Relaxed surfaces of Na3ScF6 (Ia-3)

Miller indices refer to the conventional cell with roughly a = 10.2 Å. A slab's termination, or an adsorbate's site, needn't be the most stable one. Unless it was free, the lattice is the bulk crystal's, which may come from another functional.

A (111) slab with F4Na4 beyond the crystal's formula (F100Na52Sc16), relaxed in r2SCAN+rVV10:
168
Lattice="14.5284 0 0 7.2642 12.582 0 0 0 29.2838" pbc="T T F"
Na 10.618 0.026 8.095
F 10.804 2.315 8.147
Na 9.074 9.232 8.124
F 7.031 8.176 8.231
F 4.785 1.106 8.756
F 12.974 7.488 9.114
F 16.039 7.471 9.109
F 14.496 10.118 9.133
F 10.719 10.175 9.175
F 17.939 10.759 9.219
F 12.321 0.702 9.613
F 1.881 1.305 9.66
F 7.651 10.277 9.72
Na 12.607 11.373 9.698
F 3.223 3.845 9.762
F 9.122 7.776 9.845
F 9.439 0.781 9.851
Na 17.799 8.635 9.913
Na 14.276 1.79 9.966
Na 12.891 5.505 10.034
Na 19.967 11.134 10.026
Sc 10.923 2.16 10.089
Sc 14.508 8.367 10.066
Na 9.4 11.647 10.123
Sc 3.757 1.918 10.192
Sc 7.179 8.321 10.176
Na 7.495 1.8 10.389
F 12.583 3.341 10.36
Na 16.48 5.605 10.365
Na 11.198 8.347 10.404
Na 16.052 11.285 10.411
F 9.418 3.452 10.516
Na 5.066 5.003 10.458
Na 9.078 5.637 10.469
F 6.869 6.34 10.569
F 5.573 2.831 10.686
F 5.356 9.004 10.657
F 3.942 0.029 10.97
F 14.549 6.512 11.107
F 11.196 6.076 11.198
F 18.219 6.734 11.155
F 15.999 9.182 11.226
F 14.129 12.327 11.182
F 13.08 9.139 11.269
F 14.513 1.696 12.113
F 10.979 1.79 12.093
F 20.279 11.743 12.117
F 3.342 2.282 12.185
F 7.566 8.533 12.171
F 8.691 11.696 12.187
F 16.687 5.039 12.643
F 7.641 1.9 12.664
F 5.126 5.023 12.719
F 9.021 5.61 12.71
F 10.514 8.221 12.726
F 16.358 11.923 12.701
Na 5.457 2.819 12.925
Na 9.359 3.292 12.881
Na 6.967 6.428 12.914
Na 5.705 9.598 12.934
Na 12.752 2.85 12.956
Na 3.322 0.173 13.065
Sc 10.879 6.297 13.196
Sc 18.164 6.326 13.154
Sc 14.485 12.551 13.16
Sc 21.753 12.575 13.234
Na 16.112 3 13.341
Na 14.804 6.156 13.318
Na 18.389 12.481 13.341
Na 12.436 9.286 13.361
Na 9.038 9.725 13.38
Na 16.302 9.746 13.363
F 11.261 4.348 13.601
F 12.745 6.932 13.612
F 5.14 7.589 13.628
F 16.66 7.583 13.623
F 5.4 0.666 13.681
F 14.161 10.626 13.668
F 14.196 4.001 14.13
F 18.504 10.311 14.107
F 1.452 0.886 14.246
F 12.979 0.89 14.24
F 7.211 10.829 14.244
F 10.878 10.873 14.163
F 5.813 3.308 15.038
F 8.814 3.304 15.044
F 7.318 5.947 15.04
F 3.651 5.903 15.121
F 7.596 0.193 15.154
F 10.553 6.465 15.177
F 16.393 3.528 15.603
F 14.896 6.15 15.615
F 9.388 9.187 15.656
F 12.397 9.193 15.661
F 16.311 9.844 15.671
F 17.795 12.428 15.683
Na 5.68 1.194 15.943
Na 10.668 4.295 15.942
Na 12.755 7.03 15.921
Na 5.49 7.051 15.903
Na 16.621 7.49 15.923
Sc 7.304 4.201 16.05
Na 14.253 10.62 15.966
Sc 14.572 4.225 16.123
Sc 10.893 10.45 16.129
Sc 18.178 10.479 16.087
Na 3.943 4.021 16.219
Na 9.041 1.344 16.328
Na 8.824 7.178 16.35
Na 12.433 0.902 16.403
Na 1.808 1.375 16.359
Na 7.561 10.348 16.37
F 14.152 2.294 16.62
F 12.699 4.853 16.582
F 18.543 8.555 16.557
F 20.036 11.166 16.574
F 12.37 11.737 16.64
F 9.402 11.753 16.565
F 3.923 1.912 17.099
F 5.837 5.08 17.097
F 6.962 8.243 17.113
F 10.814 2.404 17.191
F 7.28 2.498 17.171
F 8.778 5.033 17.167
F 15.977 7.637 18.014
F 14.927 4.449 18.102
F 13.058 7.594 18.058
F 10.838 10.042 18.129
F 17.861 10.7 18.086
F 14.507 10.264 18.177
F 3.322 4.165 18.313
F 1.691 1.363 18.598
F 9.173 7.772 18.626
F 7.659 10.436 18.715
F 12.374 0.742 18.768
Na 19.979 11.139 18.815
Na 9.462 11.773 18.826
F 9.209 0.853 18.923
Na 14.298 2.394 18.895
Na 13.005 5.491 18.872
Na 17.859 8.429 18.88
Na 12.576 11.171 18.919
Sc 3.507 2.276 19.092
Sc 7.349 8.455 19.108
Sc 10.87 2.034 19.194
Na 5.128 5.129 19.16
Sc 14.549 8.409 19.217
Na 7.517 2.404 19.318
Na 9.09 5.642 19.258
Na 16.165 11.271 19.25
F 12.354 3.413 19.433
Na 11.258 8.141 19.371
F 5.406 9 19.439
F 4.041 0.349 19.522
F 5.383 2.889 19.624
Na 16.45 5.403 19.586
F 6.878 6.499 19.564
F 9.472 3.492 19.671
F 11.118 6.017 20.065
F 18.337 6.601 20.109
F 14.561 6.658 20.151
F 13.018 9.305 20.175
F 16.083 9.288 20.17
F 2.48 3.087 20.528
F 10.988 1.879 21.137
F 7.498 8.6 21.052
Na 11.174 4.168 21.189
Na 5.454 7.544 21.16

A (111) slab with F4NaSc beyond the crystal's formula (F94Na46Sc16), relaxed in r2SCAN+rVV10:
156
Lattice="14.5284 0 0 7.2642 12.582 0 0 0 27.7611" pbc="T T F"
F 11.123 3.58 7.939
F 5.545 7.377 8.261
F 16.01 7.5 8.349
F 14.494 10.165 8.308
F 12.969 7.409 8.407
F 7.312 9.914 8.437
F 12.34 0.857 8.831
F 1.807 2.009 8.81
Na 12.452 5.234 8.815
F 4.314 0.583 8.932
F 9.508 0.903 8.971
F 3.322 4.239 8.951
F 8.922 7.705 8.995
Na 18.056 8.309 8.982
Na 12.767 11.311 9.102
Na 20.37 11.342 9.175
Na 14.249 1.907 9.271
Sc 14.489 8.4 9.292
Sc 3.616 2.333 9.425
Sc 10.963 2.257 9.37
Sc 6.979 8.23 9.362
Na 5.137 5.376 9.528
Na 11.056 8.084 9.631
Na 15.983 11.467 9.579
Na 7.598 1.97 9.665
F 5.547 2.969 9.736
Na 16.38 5.719 9.741
Na 9.067 5.582 9.762
F 9.325 3.405 9.944
F 12.689 3.327 9.971
F 19.767 9.328 9.979
F 7.009 6.249 10.071
F 12.873 9.33 10.284
F 16.021 9.345 10.323
F 14.124 12.448 10.381
F 11.211 5.985 10.459
F 14.59 6.8 10.533
F 18.149 6.814 10.538
F 7.457 8.592 11.312
F 8.775 11.762 11.347
F 20.353 11.854 11.304
F 10.963 1.801 11.36
F 14.671 1.751 11.398
F 3.359 2.211 11.365
F 7.62 1.943 11.928
F 10.535 8.153 11.917
F 16.369 11.97 11.861
F 5.089 5.049 11.964
F 16.707 5.019 11.977
Na 5.534 2.893 12.088
F 9.064 5.603 12.068
Na 12.799 2.852 12.179
Na 9.386 3.283 12.201
Na 7.011 6.477 12.249
Na 5.669 9.652 12.153
Na 3.308 0.132 12.256
Sc 0.056 0.011 12.432
Sc 7.254 0.002 12.379
Sc 10.93 6.237 12.469
Sc 18.178 6.35 12.495
Na 12.464 9.226 12.519
Na 9.035 9.703 12.46
Na 16.353 9.744 12.506
Na 18.443 12.503 12.54
Na 14.817 6.165 12.647
Na 16.142 2.996 12.669
F 5.38 0.669 12.787
F 14.165 10.638 12.779
F 11.302 4.308 12.937
F 12.77 6.936 12.915
F 16.637 7.588 12.933
F 5.146 7.612 12.967
F 18.469 10.341 13.312
F 10.908 10.832 13.283
F 13.065 0.9 13.448
F 14.237 4.008 13.406
F 7.269 10.828 13.4
F 1.554 0.877 13.514
F 5.71 3.317 14.247
F 8.728 3.294 14.313
F 7.556 0.186 14.355
F 7.26 5.948 14.362
F 10.588 6.435 14.45
F 3.621 5.944 14.478
F 9.383 9.164 14.794
F 12.419 9.188 14.829
F 16.287 9.84 14.846
F 17.755 12.467 14.824
F 16.413 3.525 14.975
F 14.892 6.138 14.982
Na 5.651 1.198 15.092
Na 14.24 10.611 15.114
Na 10.614 4.273 15.221
Na 16.592 7.55 15.242
Sc 7.208 4.183 15.33
Na 12.704 7.032 15.255
Na 5.493 7.073 15.301
Sc 10.879 10.426 15.266
Sc 18.127 10.539 15.292
Sc 14.538 4.192 15.382
Na 3.956 4.062 15.505
Na 7.517 10.299 15.512
Na 12.406 0.911 15.56
Na 8.994 1.342 15.582
Na 8.859 7.124 15.609
Na 1.73 1.301 15.673
F 19.993 11.173 15.693
F 14.172 2.251 15.833
F 18.521 8.623 15.844
F 9.44 11.727 15.797
F 12.349 11.757 15.784
F 12.688 4.806 15.9
F 3.906 1.983 16.396
F 7.122 2.443 16.363
F 10.829 2.393 16.401
F 5.753 5.014 16.414
F 7.072 8.184 16.449
F 8.704 4.922 16.457
F 10.908 9.962 17.223
F 14.467 9.976 17.228
F 17.846 10.791 17.302
F 14.933 4.328 17.38
F 13.036 7.431 17.438
F 16.183 7.446 17.477
F 7.519 10.527 17.69
F 12.468 0.789 17.817
F 9.104 0.867 17.79
F 9.29 7.448 17.783
F 1.718 1.225 18.025
Na 12.676 11.057 18.02
Na 19.99 11.194 17.999
Na 14.194 2.224 18.096
Na 18 8.692 18.13
Na 13.073 5.309 18.182
Na 9.392 11.4 18.233
Sc 3.648 1.861 18.336
Sc 10.83 1.937 18.391
Sc 7.55 8.546 18.4
Na 7.543 2.287 18.49
Sc 14.568 8.376 18.47
Na 8.686 5.434 18.586
Na 16.29 5.465 18.66
F 12.284 3.291 18.79
F 2.951 3.611 18.829
Na 11.001 8.467 18.779
F 5.606 9.071 18.766
F 11.206 12.537 18.81
F 9.452 3.337 18.93
Na 16.605 11.542 18.946
F 5.457 2.185 18.951
F 7.217 6.862 19.324
F 13.047 9.276 19.412
F 16.088 9.367 19.354
F 14.562 6.611 19.453
F 8.984 9.399 19.501
F 10.67 0.614 19.822

A (111) slab with F4Na4 beyond the crystal's formula (F100Na52Sc16), relaxed in r2SCAN+rVV10:
168
Lattice="14.5284 0 0 7.2642 12.582 0 0 0 29.2838" pbc="T T F"
Na 6.795 10.011 7.44
F 20.397 11.822 7.83
Na 11.127 0.031 8.121
F 11.077 2.429 8.279
F 6.576 8.051 8.306
F 4.784 1.136 8.7
F 12.926 7.521 9.142
F 16.006 7.547 9.121
F 14.403 10.192 9.138
F 17.899 10.779 9.324
F 7.697 10.203 9.548
F 1.823 1.431 9.577
Na 12.84 11.726 9.641
F 3.233 3.883 9.74
F 9.412 0.881 9.792
F 9.147 7.777 9.825
Na 14.15 1.811 9.881
Na 12.901 5.502 10.035
Na 17.823 8.684 9.96
Na 19.977 11.181 9.959
Na 9.063 11.841 10.035
F 12.222 0.753 10.05
Sc 3.719 1.952 10.125
Sc 7.229 8.297 10.146
Sc 14.474 8.429 10.071
Sc 10.874 2.216 10.196
Na 16.47 5.658 10.349
Na 5.085 5.034 10.437
Na 16.078 11.381 10.379
Na 7.557 1.945 10.468
F 12.56 3.398 10.542
Na 9.092 5.655 10.513
Na 11.19 8.138 10.515
F 9.324 3.495 10.593
F 6.916 6.319 10.595
F 5.536 2.817 10.674
F 5.425 9.037 10.682
F 11.058 12.507 10.739
F 14.532 6.576 11.11
F 18.213 6.759 11.157
F 12.984 9.191 11.24
F 15.93 9.254 11.227
F 14.15 12.457 11.21
F 11.219 6.02 11.264
F 14.572 1.649 12.049
F 3.336 2.191 12.113
F 7.602 8.522 12.148
F 8.71 11.63 12.145
F 20.351 11.683 12.107
F 10.858 1.869 12.217
F 16.698 5.027 12.623
F 7.603 1.969 12.749
F 5.113 5.023 12.701
F 10.534 8.193 12.748
F 16.347 11.958 12.712
F 9.035 5.631 12.771
Na 5.415 2.828 12.943
Na 12.753 2.844 12.903
Na 6.968 6.433 12.912
Na 5.731 9.586 12.905
Na 3.353 0.086 12.951
Na 9.336 3.337 12.976
Sc 18.161 6.332 13.15
Sc 7.237 0.022 13.206
Na 18.421 12.481 13.247
Sc 7.259 12.557 13.206
Na 16.137 2.968 13.306
Na 14.809 6.138 13.309
Sc 10.896 6.271 13.27
Na 16.286 9.766 13.342
Na 12.454 9.281 13.379
Na 9.046 9.693 13.396
F 12.765 6.936 13.643
F 5.139 7.59 13.622
F 16.645 7.584 13.6
F 5.376 0.665 13.673
F 11.279 4.346 13.691
F 14.148 10.669 13.668
F 18.49 10.298 14.046
F 14.225 3.971 14.084
F 1.514 0.855 14.206
F 13.009 0.88 14.171
F 7.251 10.825 14.247
F 10.89 10.853 14.161
F 7.277 5.951 15.037
F 5.75 3.339 15.078
F 8.784 3.314 15.113
F 3.638 5.923 15.123
F 7.567 0.223 15.2
F 10.567 6.478 15.238
F 16.416 3.529 15.611
F 14.908 6.107 15.615
F 16.292 9.84 15.64
F 17.778 12.43 15.592
F 9.39 9.186 15.662
F 12.412 9.192 15.683
Na 12.771 7.01 15.942
Na 5.483 7.083 15.888
Na 16.602 7.495 15.905
Na 5.655 1.226 15.978
Na 10.636 4.295 16.037
Sc 18.161 10.505 16.014
Na 14.248 10.638 15.975
Sc 7.269 4.219 16.078
Sc 14.556 4.172 16.077
Sc 10.895 10.444 16.134
Na 12.457 0.857 16.307
Na 1.85 1.366 16.341
Na 3.912 4.108 16.333
Na 9.039 1.35 16.381
Na 8.798 7.19 16.379
Na 7.56 10.343 16.372
F 14.189 2.225 16.535
F 18.523 8.583 16.535
F 20.022 11.145 16.513
F 12.71 4.818 16.571
F 9.415 11.753 16.583
F 12.359 11.749 16.66
F 10.935 2.325 17.066
F 5.819 5.146 17.138
F 6.926 8.254 17.135
F 3.928 2.003 17.171
F 7.22 2.545 17.234
F 8.706 5.093 17.177
F 16.073 7.585 18.044
F 17.838 10.756 18.02
F 14.907 4.319 18.074
F 13.127 7.522 18.057
F 10.843 10.017 18.127
F 14.525 10.2 18.173
F 3.471 4.269 18.544
F 1.728 1.377 18.61
F 9.103 7.739 18.602
F 12.469 0.699 18.69
F 9.232 0.796 18.741
F 7.613 10.457 18.689
Na 14.236 2.249 18.815
Na 17.867 8.638 18.769
Na 19.965 11.121 18.771
Na 9.443 11.742 18.847
Na 12.979 5.395 18.905
Na 12.586 11.118 18.935
Sc 10.919 1.978 19.088
Sc 7.3 8.479 19.138
Sc 3.545 2.242 19.159
F 9.57 3.441 19.233
Na 5.465 4.935 19.249
Sc 14.583 8.347 19.213
Na 16.156 11.274 19.249
Na 9.08 5.595 19.325
Na 11.234 8.092 19.323
Na 7.643 2.383 19.403
F 4.031 0.311 19.543
F 12.38 3.313 19.492
F 5.382 8.999 19.459
Na 16.217 5.05 19.643
F 5.441 2.763 19.707
F 6.832 6.573 19.736
F 11.158 5.997 19.959
F 14.654 6.584 20.145
F 16.131 9.255 20.142
F 13.051 9.229 20.162
F 2.48 3.058 20.584
F 10.716 1.765 21.005
F 7.953 8.725 20.978
Na 10.666 4.163 21.163
F 8.66 4.954 21.454
Na 7.733 6.765 21.843
